Relaxed structures from a DFT study of O on N's site at the threading edge (a-type) dislocation in GaN (P63mc)

They can include metastable forms and reference structures, such as a clean host or a free molecule. Learned potentials proposed many of the starting structures, and made any amorphous part.

The defect in the dipole's cell (Ga340N339O, charge +1), relaxed in r2SCAN:
680
Lattice="27.1054 0 -0.0001 1.511 27.6512 -0.0001 0 0 10.3674" pbc="T T T"
Ga 17.971 9.803 0.001
Ga 21.073 9.767 0.002
Ga 24.166 9.846 0.002
Ga 14.908 9.943 -0.001
Ga 27.195 10.044 0
Ga 19.516 12.536 0.003
Ga 22.579 12.555 0.005
Ga 16.492 12.69 0.001
Ga 25.589 12.761 0.002
Ga 1.444 13.058 -0.001
Ga 21.035 15.241 0.003
Ga 18.046 15.416 0.003
Ga 24.018 15.454 0.004
Ga 15.076 15.665 0.001
Ga 26.981 15.768 0.003
Ga 12.079 15.865 0.001
Ga 2.896 15.975 0.002
Ga 9.046 16.016 0
Ga 5.969 16.057 0
Ga 16.728 18.419 0.005
Ga 25.334 18.489 0.006
Ga 13.699 18.608 0.003
Ga 1.272 18.688 0.003
Ga 10.623 18.749 0.002
Ga 4.377 18.798 0.002
Ga 7.507 18.817 0.001
Ga 18.84 21.118 0.008
Ga 15.572 21.29 -0.001
Ga 26.506 21.341 0.001
Ga 12.339 21.449 -0.001
Ga 2.657 21.492 0
Ga 9.118 21.543 -0.001
Ga 5.893 21.559 -0.001
Ga 21.029 23.704 0.008
Ga 17.523 23.9 0.005
Ga 24.551 23.924 0.003
Ga 14.142 24.079 0
Ga 27.953 24.106 0.001
Ga 4.2 24.246 -0.001
Ga 19.344 26.496 -0.001
Ga 22.719 26.499 -0.001
Ga 15.939 26.663 0.001
Ga 26.143 26.67 0.001
Ga 2.445 26.845 0
Ga 12.553 26.84 -0.001
N 5.21 7.798 1.949
N 6.779 7.809 1.949
N 17.977 9.816 1.946
N 21.077 9.777 1.946
N 24.17 9.858 1.945
N 14.906 9.957 1.946
N 11.877 10.148 1.943
N 27.208 10.058 1.943
N 3.032 10.38 1.923
N 8.942 10.421 1.922
N 5.986 10.653 1.898
N 19.527 12.558 1.939
N 22.572 12.578 1.94
N 16.504 12.706 1.942
N 25.575 12.781 1.942
N 13.51 12.919 1.944
N 1.43 13.073 1.938
N 10.533 13.139 1.937
N 4.434 13.297 1.928
N 7.525 13.318 1.928
N 21.045 15.286 1.926
N 18.052 15.427 1.937
N 24.004 15.48 1.938
N 15.087 15.688 1.945
N 26.96 15.79 1.945
N 12.089 15.883 1.942
N 2.878 15.994 1.94
N 9.057 16.034 1.939
N 5.966 16.072 1.939
N 19.597 18.085 1.915
O 22.477 18.087 1.908
N 16.706 18.441 1.944
N 25.32 18.498 1.947
N 13.69 18.623 1.945
N 1.269 18.698 1.945
N 4.375 18.803 1.945
N 7.508 18.822 1.945
N 10.624 18.759 1.945
N 18.604 21.142 1.94
N 23.468 21.17 1.935
N 19.521 1.53 1.963
N 16.193 1.587 1.964
N 22.858 1.574 1.964
N 12.819 1.745 1.963
N 26.251 1.726 1.963
N 2.56 1.91 1.965
N 9.423 1.925 1.966
N 5.995 2.087 1.972
N 17.881 4.278 1.958
N 21.164 4.264 1.958
N 24.473 4.335 1.959
N 14.586 4.371 1.959
N 0.731 4.495 1.962
N 11.242 4.535 1.962
N 4.168 4.708 1.97
N 7.818 4.727 1.971
N 19.524 7.008 1.953
N 22.733 7.03 1.953
N 16.322 7.075 1.953
N 25.955 7.145 1.953
N 13.12 7.214 1.954
N 2.092 7.363 1.951
N 9.892 7.414 1.951
N 15.496 21.3 1.951
N 26.575 21.34 1.952
N 12.318 21.448 1.952
N 2.676 21.484 1.952
N 9.115 21.538 1.952
N 5.897 21.552 1.952
N 21.037 23.634 1.985
N 17.518 23.88 1.971
N 24.558 23.9 1.969
N 14.139 24.061 1.961
N 27.955 24.081 1.961
N 4.198 24.223 1.96
N 10.81 24.21 1.96
N 7.508 24.268 1.959
N 19.352 26.459 1.97
N 22.715 26.46 1.97
N 15.943 26.634 1.965
N 26.141 26.636 1.965
N 2.443 26.813 1.963
N 12.556 26.814 1.963
N 5.831 26.967 1.965
N 9.181 26.967 1.965
Ga 19.887 19.895 2.517
Ga 22.107 20.046 2.524
Ga 17.85 0.676 2.59
Ga 21.193 0.676 2.59
Ga 14.471 0.827 2.591
Ga 24.587 0.827 2.591
Ga 0.89 1.002 2.592
Ga 11.085 1.004 2.592
Ga 4.309 1.172 2.589
Ga 7.681 1.173 2.589
Ga 16.216 3.438 2.59
Ga 19.52 3.381 2.59
Ga 22.831 3.423 2.59
Ga 12.88 3.588 2.59
Ga 26.187 3.566 2.591
Ga 2.485 3.752 2.595
Ga 9.498 3.769 2.594
Ga 5.996 3.967 2.595
Ga 17.906 6.121 2.591
Ga 21.134 6.105 2.591
Ga 14.684 6.216 2.59
Ga 24.375 6.175 2.591
Ga 0.53 6.332 2.589
Ga 11.448 6.378 2.589
Ga 3.819 6.532 2.59
Ga 8.174 6.554 2.591
Ga 19.517 8.844 2.594
Ga 16.399 8.915 2.594
Ga 22.65 8.864 2.595
Ga 25.759 8.978 2.596
Ga 13.321 9.057 2.594
Ga 1.7 9.188 2.595
Ga 10.29 9.247 2.594
Ga 4.61 9.555 2.587
Ga 7.377 9.572 2.586
Ga 17.975 11.643 2.595
Ga 21.056 11.598 2.597
Ga 24.133 11.682 2.597
Ga 14.942 11.798 2.593
Ga 27.151 11.897 2.593
Ga 11.944 11.998 2.591
Ga 3.006 12.2 2.591
Ga 8.972 12.242 2.589
Ga 5.987 12.408 2.589
Ga 19.505 14.362 2.597
Ga 22.575 14.377 2.605
Ga 16.495 14.535 2.593
Ga 25.582 14.602 2.596
Ga 13.522 14.766 2.591
Ga 1.435 14.901 2.593
Ga 10.528 14.97 2.59
Ga 4.444 15.1 2.592
Ga 7.506 15.121 2.592
Ga 20.99 17.038 2.612
Ga 18.049 17.239 2.592
Ga 24.05 17.257 2.614
Ga 15.13 17.532 2.592
Ga 26.932 17.623 2.595
Ga 12.115 17.719 2.591
Ga 2.856 17.815 2.593
Ga 5.95 17.892 2.591
Ga 9.052 17.857 2.591
Ga 16.979 20.267 2.594
Ga 25.088 20.323 2.604
Ga 1.12 20.524 2.591
Ga 13.858 20.455 2.587
Ga 4.309 20.631 2.589
Ga 10.692 20.589 2.588
Ga 7.505 20.651 2.589
Ga 19.158 22.916 2.599
Ga 22.913 22.96 2.596
Ga 15.761 23.122 2.587
Ga 26.323 23.162 2.589
Ga 2.565 23.315 2.589
Ga 12.433 23.28 2.588
Ga 5.866 23.386 2.589
Ga 9.145 23.373 2.588
Ga 21.031 25.551 2.59
Ga 17.599 25.72 2.591
Ga 24.475 25.739 2.591
Ga 14.205 25.898 2.591
Ga 27.888 25.915 2.591
Ga 4.169 26.064 2.59
Ga 7.507 26.112 2.589
Ga 10.837 26.053 2.589
N 17.911 6.127 4.544
N 21.128 6.113 4.544
N 14.709 6.217 4.543
N 24.349 6.182 4.543
N 0.448 6.324 4.539
N 11.533 6.365 4.539
N 3.561 6.491 4.519
N 8.437 6.511 4.52
N 19.515 8.842 4.539
N 16.402 8.906 4.537
N 22.643 8.863 4.538
N 13.34 9.043 4.535
N 25.741 8.97 4.535
N 1.661 9.169 4.53
N 10.332 9.224 4.531
N 4.538 9.541 4.499
N 7.452 9.557 4.499
N 17.968 11.632 4.534
N 21.056 11.594 4.535
N 24.139 11.674 4.535
N 14.938 11.783 4.535
N 27.155 11.885 4.533
N 11.942 11.979 4.534
N 3.001 12.195 4.522
N 8.978 12.236 4.522
N 5.987 12.373 4.51
N 19.503 14.351 4.527
N 22.587 14.369 4.532
N 16.495 14.528 4.532
N 25.584 14.602 4.533
N 13.518 14.748 4.536
N 1.439 14.892 4.532
N 10.523 14.959 4.531
N 4.45 15.085 4.527
N 7.499 15.105 4.527
N 21.051 17.018 4.504
N 18.092 17.246 4.521
N 23.978 17.296 4.518
N 15.153 17.519 4.537
N 26.911 17.615 4.537
N 12.122 17.709 4.538
N 2.85 17.808 4.536
N 9.049 17.849 4.536
N 5.946 17.887 4.535
N 20.25 19.855 4.55
N 21.821 19.869 4.545
N 17.139 20.25 4.549
N 13.909 20.451 4.548
N 28.176 20.522 4.548
N 4.292 20.635 4.545
N 10.705 20.59 4.545
N 7.502 20.655 4.544
N 17.847 0.697 4.558
N 21.196 0.698 4.558
N 14.472 0.85 4.555
N 24.585 0.853 4.555
N 0.887 1.03 4.556
N 11.086 1.028 4.556
N 4.313 1.204 4.56
N 7.676 1.204 4.56
N 19.519 3.396 4.551
N 22.829 3.442 4.551
N 16.217 3.454 4.551
N 12.889 3.602 4.551
N 26.178 3.585 4.551
N 2.47 3.766 4.559
N 9.512 3.78 4.559
N 5.996 4.027 4.571
N 24.935 20.306 4.554
N 19.211 22.936 4.569
N 22.863 22.958 4.566
N 15.786 23.128 4.557
N 26.298 23.171 4.557
N 2.555 23.331 4.552
N 12.441 23.292 4.552
N 5.862 23.4 4.55
N 9.146 23.386 4.55
N 21.033 25.577 4.566
N 17.606 25.739 4.559
N 24.468 25.757 4.558
N 14.209 25.918 4.556
N 27.883 25.94 4.555
N 4.17 26.091 4.555
N 7.506 26.133 4.554
N 10.835 26.076 4.555
Ga 4.885 7.715 5.083
Ga 7.111 7.731 5.084
Ga 16.188 1.614 5.181
Ga 19.52 1.555 5.182
Ga 22.861 1.605 5.182
Ga 12.819 1.77 5.182
Ga 26.25 1.756 5.182
Ga 2.557 1.936 5.182
Ga 9.427 1.947 5.181
Ga 5.996 2.122 5.179
Ga 17.881 4.292 5.18
Ga 21.162 4.28 5.18
Ga 14.591 4.386 5.178
Ga 24.466 4.353 5.179
Ga 0.712 4.509 5.176
Ga 11.262 4.545 5.175
Ga 4.123 4.736 5.182
Ga 7.867 4.753 5.183
Ga 19.521 7.011 5.181
Ga 22.72 7.033 5.181
Ga 16.332 7.075 5.18
Ga 25.912 7.144 5.179
Ga 13.165 7.21 5.177
Ga 1.946 7.353 5.178
Ga 10.042 7.402 5.177
Ga 17.972 9.805 5.185
Ga 21.073 9.768 5.186
Ga 24.166 9.846 5.187
Ga 14.908 9.944 5.183
Ga 27.195 10.045 5.184
Ga 11.894 10.132 5.182
Ga 3.013 10.376 5.178
Ga 8.968 10.417 5.176
Ga 5.99 10.576 5.165
Ga 19.517 12.539 5.189
Ga 22.579 12.556 5.192
Ga 16.493 12.692 5.185
Ga 25.588 12.763 5.187
Ga 13.499 12.897 5.183
Ga 1.444 13.058 5.183
Ga 10.525 13.126 5.181
Ga 4.452 13.267 5.181
Ga 7.514 13.288 5.18
Ga 21.038 15.248 5.197
Ga 18.049 15.419 5.189
Ga 24.017 15.461 5.196
Ga 15.077 15.665 5.185
Ga 26.981 15.769 5.188
Ga 12.079 15.865 5.184
Ga 2.895 15.975 5.186
Ga 9.046 16.016 5.184
Ga 5.968 16.057 5.183
Ga 19.645 18.095 5.197
Ga 22.418 18.121 5.207
Ga 16.732 18.418 5.191
Ga 25.33 18.485 5.198
Ga 13.702 18.607 5.187
Ga 1.27 18.687 5.189
Ga 10.624 18.748 5.185
Ga 4.377 18.798 5.185
Ga 7.507 18.817 5.184
Ga 18.844 21.118 5.192
Ga 23.226 21.149 5.196
Ga 15.573 21.29 5.185
Ga 26.508 21.342 5.189
Ga 12.339 21.449 5.183
Ga 2.658 21.492 5.184
Ga 9.118 21.543 5.183
Ga 5.893 21.559 5.183
Ga 21.029 23.705 5.194
Ga 17.523 23.9 5.19
Ga 24.552 23.924 5.192
Ga 14.143 24.079 5.184
Ga 27.953 24.106 5.185
Ga 4.2 24.245 5.183
Ga 10.809 24.228 5.182
Ga 7.508 24.286 5.182
Ga 19.344 26.496 5.183
Ga 22.72 26.499 5.183
Ga 15.939 26.663 5.185
Ga 26.143 26.67 5.185
Ga 2.445 26.845 5.183
Ga 12.553 26.84 5.183
Ga 5.836 26.995 5.181
Ga 9.176 26.993 5.181
N 19.521 1.531 7.147
N 16.193 1.587 7.148
N 22.858 1.575 7.147
N 12.819 1.745 7.147
N 26.251 1.726 7.146
N 2.56 1.91 7.149
N 9.423 1.925 7.149
N 17.881 4.278 7.142
N 21.164 4.264 7.142
N 24.473 4.335 7.143
N 14.586 4.372 7.143
N 0.731 4.495 7.145
N 11.242 4.535 7.146
N 19.524 7.009 7.136
N 22.733 7.03 7.137
N 16.322 7.075 7.137
N 25.955 7.145 7.137
N 13.12 7.214 7.137
N 2.092 7.363 7.134
N 9.892 7.414 7.135
N 5.211 7.798 7.132
N 6.78 7.809 7.133
N 17.977 9.816 7.13
N 21.077 9.778 7.13
N 24.17 9.859 7.129
N 14.906 9.957 7.13
N 11.877 10.148 7.127
N 27.209 10.057 7.126
N 3.033 10.379 7.106
N 8.942 10.421 7.106
N 5.987 10.653 7.082
N 19.526 12.56 7.124
N 22.572 12.581 7.125
N 16.503 12.707 7.126
N 25.579 12.778 7.126
N 13.509 12.919 7.127
N 1.433 13.071 7.121
N 10.533 13.139 7.12
N 4.436 13.297 7.112
N 7.525 13.317 7.112
N 21.036 15.292 7.114
N 18.048 15.43 7.12
N 24.02 15.476 7.126
N 15.085 15.687 7.129
N 26.97 15.786 7.128
N 12.088 15.883 7.126
N 2.883 15.993 7.124
N 9.057 16.034 7.123
N 5.968 16.072 7.122
N 19.576 18.109 7.108
N 22.486 18.128 7.116
N 16.696 18.441 7.128
N 25.36 18.498 7.132
N 13.687 18.623 7.129
N 1.281 18.698 7.129
N 4.381 18.803 7.129
N 7.509 18.823 7.129
N 10.623 18.759 7.129
N 18.597 21.15 7.122
N 23.464 21.177 7.123
N 15.495 21.3 7.135
N 26.579 21.344 7.137
N 12.318 21.448 7.136
N 2.677 21.485 7.137
N 9.115 21.538 7.136
N 5.898 21.552 7.136
N 14.139 24.062 7.145
N 27.955 24.082 7.145
N 4.198 24.224 7.144
N 10.81 24.211 7.143
N 7.508 24.269 7.143
N 15.942 26.636 7.149
N 26.141 26.637 7.149
N 2.443 26.814 7.147
N 12.556 26.814 7.147
N 5.831 26.968 7.149
N 9.181 26.968 7.149
N 5.995 2.087 7.156
N 4.168 4.708 7.154
N 7.818 4.727 7.155
N 21.034 23.638 7.169
N 17.516 23.883 7.155
N 24.558 23.901 7.155
N 19.352 26.46 7.154
N 22.715 26.461 7.154
Ga 19.912 19.933 7.702
Ga 22.139 19.962 7.683
Ga 17.85 0.676 7.774
Ga 21.193 0.676 7.774
Ga 14.471 0.828 7.775
Ga 24.587 0.827 7.775
Ga 0.89 1.002 7.776
Ga 11.084 1.004 7.776
Ga 4.309 1.172 7.773
Ga 7.681 1.173 7.773
Ga 16.216 3.439 7.774
Ga 19.52 3.382 7.774
Ga 22.831 3.424 7.774
Ga 12.88 3.589 7.774
Ga 26.187 3.566 7.774
Ga 2.485 3.752 7.778
Ga 9.498 3.769 7.778
Ga 5.996 3.967 7.779
Ga 17.906 6.122 7.775
Ga 21.134 6.106 7.775
Ga 14.684 6.216 7.774
Ga 24.375 6.175 7.774
Ga 0.53 6.332 7.773
Ga 11.448 6.378 7.772
Ga 3.82 6.532 7.774
Ga 8.174 6.554 7.774
Ga 19.517 8.845 7.778
Ga 16.399 8.915 7.778
Ga 22.65 8.865 7.779
Ga 25.758 8.979 7.779
Ga 13.321 9.057 7.777
Ga 1.701 9.187 7.779
Ga 10.29 9.247 7.778
Ga 4.611 9.554 7.771
Ga 7.377 9.571 7.77
Ga 17.975 11.644 7.778
Ga 21.055 11.602 7.78
Ga 24.133 11.685 7.78
Ga 14.942 11.798 7.777
Ga 27.153 11.895 7.776
Ga 11.944 11.998 7.774
Ga 3.008 12.198 7.774
Ga 8.972 12.242 7.773
Ga 5.987 12.408 7.773
Ga 19.506 14.37 7.779
Ga 22.575 14.39 7.78
Ga 16.494 14.536 7.776
Ga 25.586 14.603 7.778
Ga 13.521 14.765 7.774
Ga 1.44 14.899 7.776
Ga 10.528 14.97 7.774
Ga 4.447 15.099 7.776
Ga 7.506 15.121 7.775
Ga 21.031 17.081 7.766
Ga 18.05 17.244 7.774
Ga 24.02 17.287 7.778
Ga 15.127 17.532 7.776
Ga 26.942 17.62 7.779
Ga 12.114 17.719 7.774
Ga 2.863 17.815 7.777
Ga 5.953 17.892 7.775
Ga 9.052 17.857 7.775
Ga 16.981 20.265 7.774
Ga 25.086 20.318 7.775
Ga 1.121 20.522 7.773
Ga 13.857 20.455 7.771
Ga 4.309 20.631 7.773
Ga 10.692 20.589 7.772
Ga 7.505 20.652 7.772
Ga 19.158 22.918 7.78
Ga 22.906 22.945 7.778
Ga 15.761 23.122 7.771
Ga 26.321 23.163 7.772
Ga 2.565 23.315 7.772
Ga 12.433 23.28 7.771
Ga 5.866 23.386 7.772
Ga 9.145 23.373 7.772
Ga 21.031 25.551 7.773
Ga 17.599 25.722 7.775
Ga 24.474 25.738 7.775
Ga 14.205 25.898 7.774
Ga 27.888 25.916 7.775
Ga 4.169 26.065 7.773
Ga 7.507 26.112 7.773
Ga 10.837 26.053 7.773
N 17.847 0.697 9.742
N 21.196 0.698 9.741
N 14.472 0.85 9.739
N 24.585 0.853 9.738
N 0.887 1.03 9.74
N 11.086 1.028 9.74
N 4.313 1.204 9.744
N 7.676 1.204 9.744
N 19.519 3.396 9.735
N 22.829 3.442 9.735
N 16.217 3.454 9.735
N 12.889 3.602 9.735
N 26.178 3.585 9.735
N 2.47 3.766 9.742
N 9.512 3.78 9.743
N 17.911 6.127 9.728
N 21.128 6.113 9.728
N 14.709 6.216 9.726
N 24.349 6.181 9.727
N 0.448 6.324 9.723
N 11.533 6.365 9.723
N 3.561 6.491 9.703
N 8.437 6.511 9.703
N 19.515 8.842 9.722
N 16.402 8.906 9.721
N 22.643 8.862 9.722
N 13.34 9.042 9.719
N 25.742 8.969 9.719
N 1.661 9.169 9.714
N 10.332 9.224 9.714
N 4.538 9.54 9.683
N 7.452 9.557 9.683
N 17.967 11.631 9.717
N 21.055 11.593 9.719
N 24.14 11.673 9.718
N 14.937 11.783 9.718
N 27.156 11.883 9.717
N 11.941 11.979 9.718
N 3.002 12.195 9.706
N 8.978 12.236 9.706
N 5.988 12.373 9.693
N 19.498 14.347 9.711
N 22.587 14.367 9.712
N 16.492 14.526 9.715
N 25.587 14.6 9.718
N 13.517 14.748 9.719
N 1.44 14.892 9.716
N 10.522 14.959 9.715
N 4.45 15.085 9.711
N 7.498 15.105 9.71
N 21.035 17.008 9.696
N 18.081 17.242 9.705
N 23.989 17.291 9.726
N 15.149 17.519 9.722
N 26.915 17.614 9.724
N 12.121 17.709 9.722
N 2.852 17.808 9.721
N 9.049 17.849 9.72
N 5.947 17.887 9.719
N 17.137 20.25 9.733
N 24.933 20.306 9.733
N 13.907 20.451 9.731
N 28.176 20.522 9.732
N 4.292 20.635 9.729
N 10.704 20.59 9.729
N 7.502 20.655 9.728
N 15.785 23.129 9.741
N 26.297 23.172 9.741
N 2.554 23.331 9.736
N 12.441 23.293 9.736
N 5.862 23.401 9.734
N 9.145 23.386 9.734
N 17.605 25.739 9.743
N 24.468 25.758 9.742
N 14.209 25.918 9.739
N 27.883 25.94 9.739
N 4.17 26.091 9.739
N 7.506 26.133 9.738
N 10.834 26.077 9.739
N 5.996 4.027 9.755
N 20.243 19.853 9.753
N 21.809 19.87 9.77
N 19.21 22.935 9.753
N 22.861 22.958 9.75
N 21.033 25.577 9.751
Ga 4.885 7.715 10.267
Ga 7.11 7.731 10.268
Ga 5.99 10.576 10.349
Ga 22.412 18.119 10.295
Ga 16.188 1.614 10.365
Ga 19.52 1.555 10.365
Ga 22.861 1.605 10.365
Ga 12.819 1.77 10.365
Ga 26.25 1.756 10.366
Ga 2.557 1.936 10.365
Ga 9.427 1.947 10.365
Ga 5.996 2.122 10.362
Ga 17.881 4.292 10.364
Ga 21.162 4.28 10.364
Ga 14.591 4.385 10.362
Ga 24.466 4.353 10.362
Ga 0.712 4.509 10.36
Ga 11.262 4.545 10.359
Ga 4.123 4.736 10.366
Ga 7.867 4.753 10.366
Ga 19.521 7.011 10.365
Ga 22.72 7.032 10.364
Ga 16.332 7.074 10.363
Ga 25.912 7.144 10.362
Ga 13.165 7.21 10.361
Ga 1.947 7.352 10.362
Ga 10.042 7.402 10.361
Ga 11.894 10.131 10.366
Ga 3.013 10.376 10.361
Ga 8.968 10.417 10.36
Ga 13.499 12.897 10.366
Ga 10.525 13.125 10.365
Ga 4.452 13.267 10.365
Ga 7.514 13.288 10.364
Ga 19.634 18.09 10.363
Ga 23.224 21.15 10.366
Ga 10.808 24.228 10.366
Ga 7.507 24.286 10.366
Ga 5.836 26.995 10.365
Ga 9.176 26.993 10.365
